Relaxed structures from a DFT study of a free-standing (001) film of 6 cation layers cut from non-polar orthorhombic (Pbcn) ZrO2; indexed on a 5.0 × 5.6 × 5.2 Å cell, with 1 H2O taken up on each face per 28 Å² cell

They can include metastable forms, forms that only their symmetry keeps from distorting, and reference structures, such as a clean host or a free molecule. Many lattices were held, and may come from another functional. Learned potentials proposed many of the starting structures, and made any amorphous part.

A film (4 H, 26 O and 12 Zr atoms), relaxed in r2SCAN+rVV10:
42
Lattice="5.0287 0 0 0 5.615 0 0 0 30.2" pbc="T T F"
H 4.075 5.174 7.02
H 2.242 1.913 7.11
O 1.477 2.422 7.411
O 3.576 0.07 7.673
O 3.938 2.997 7.762
Zr 2.443 4.014 8.607
Zr 4.932 1.598 8.694
O 1.117 5.543 9.303
O 1.07 2.925 9.908
O 3.893 1 10.342
O 3.502 3.796 10.311
Zr 0.144 4.779 11.081
Zr 2.459 2.11 11.313
O 1.12 0.836 12.131
O 1.451 3.756 12.311
O 4.009 5.174 12.795
O 3.646 2.436 12.92
Zr 4.978 1.205 13.819
Zr 2.687 4.134 13.948
O 1.316 2.449 14.73
O 1.256 5.331 14.895
O 3.783 0.283 15.304
O 3.722 3.165 15.47
Zr 2.352 1.479 16.252
Zr 0.062 4.408 16.38
O 1.393 3.177 17.28
O 1.031 0.439 17.405
O 3.587 1.858 17.889
O 3.919 4.777 18.068
Zr 2.58 3.504 18.887
Zr 4.895 0.834 19.119
O 1.536 1.817 19.888
O 1.144 4.613 19.858
O 3.967 2.689 20.293
O 3.919 0.071 20.896
Zr 0.103 4.017 21.507
Zr 2.593 1.6 21.593
O 1.097 2.616 22.437
O 1.46 5.544 22.528
O 3.558 3.192 22.79
H 2.793 3.701 23.09
H 0.961 0.441 23.18

A film (4 H, 26 O and 12 Zr atoms), relaxed in r2SCAN+rVV10:
42
Lattice="5.0287 0 0 0 5.615 0 0 0 29.9" pbc="T T F"
H 3.206 0.787 7.008
H 0.005 4.109 6.992
O 0.704 3.523 7.316
O 3.662 0.113 7.542
O 3.198 2.672 7.656
Zr 2.333 4.305 8.42
Zr 4.703 1.965 8.722
O 1.049 0.25 9.254
O 1.078 3.14 9.802
O 3.622 3.781 9.992
O 3.785 1.043 10.267
Zr 0.113 4.956 10.936
Zr 2.359 2.221 11.16
O 1.028 1.025 12.049
O 1.471 3.936 12.159
O 3.599 2.523 12.733
O 3.98 5.279 12.663
Zr 4.875 1.307 13.764
Zr 2.699 4.207 13.795
O 1.243 2.597 14.711
O 1.241 5.418 14.671
O 3.757 0.217 15.194
O 3.755 3.011 15.235
Zr 2.36 1.506 16.141
Zr 0.185 4.222 16.111
O 1.086 0.29 17.174
O 1.466 3.15 17.242
O 3.985 4.493 17.746
O 3.542 1.788 17.857
Zr 4.873 0.592 18.746
Zr 2.628 3.472 18.969
O 1.27 1.77 19.638
O 1.108 4.648 19.915
O 3.591 5.287 20.103
O 3.563 2.562 20.65
Zr 2.187 0.848 21.184
Zr 4.847 4.123 21.486
O 0.679 0.144 22.249
O 1.149 2.701 22.363
O 3.214 4.9 22.588
H 0.693 2.027 22.897
H 2.517 4.311 22.908

A film (4 H, 26 O and 12 Zr atoms), relaxed in r2SCAN+rVV10:
42
Lattice="5.0287 0 0 0 5.615 0 0 0 31.4" pbc="T T F"
H 0.917 1.792 7.004
O 1.098 2.262 7.821
H 2.54 2.889 8.024
O 3.888 0.603 8.418
O 3.326 3.381 8.418
Zr 4.778 2.161 9.345
Zr 2.802 5.11 9.598
O 1.261 0.715 10.314
O 1.227 3.546 10.344
O 3.764 1.004 10.946
O 3.794 3.864 10.918
Zr 2.297 2.33 11.757
Zr 0.239 5.102 11.788
O 1.03 1.196 12.864
O 1.536 4.001 12.887
O 3.535 2.481 13.437
O 4.067 5.277 13.464
Zr 4.839 1.386 14.542
Zr 2.758 4.179 14.557
O 1.273 2.642 15.44
O 1.302 5.457 15.446
O 3.788 0.168 15.962
O 3.817 2.968 15.956
Zr 0.244 4.245 16.844
Zr 2.325 1.424 16.86
O 1.554 3.148 17.936
O 1.021 0.329 17.965
O 3.545 1.613 18.538
O 4.051 4.424 18.514
Zr 4.813 0.481 19.645
Zr 2.755 3.323 19.613
O 1.25 1.806 20.456
O 1.281 4.561 20.483
O 3.777 2.096 21.087
O 3.742 4.879 21.058
Zr 0.289 3.316 21.803
Zr 2.266 0.651 22.056
O 1.375 2.209 22.983
O 0.814 5.045 22.982
H 0.028 5.538 23.377
O 3.615 0.55 23.579
H 3.434 1.023 24.396
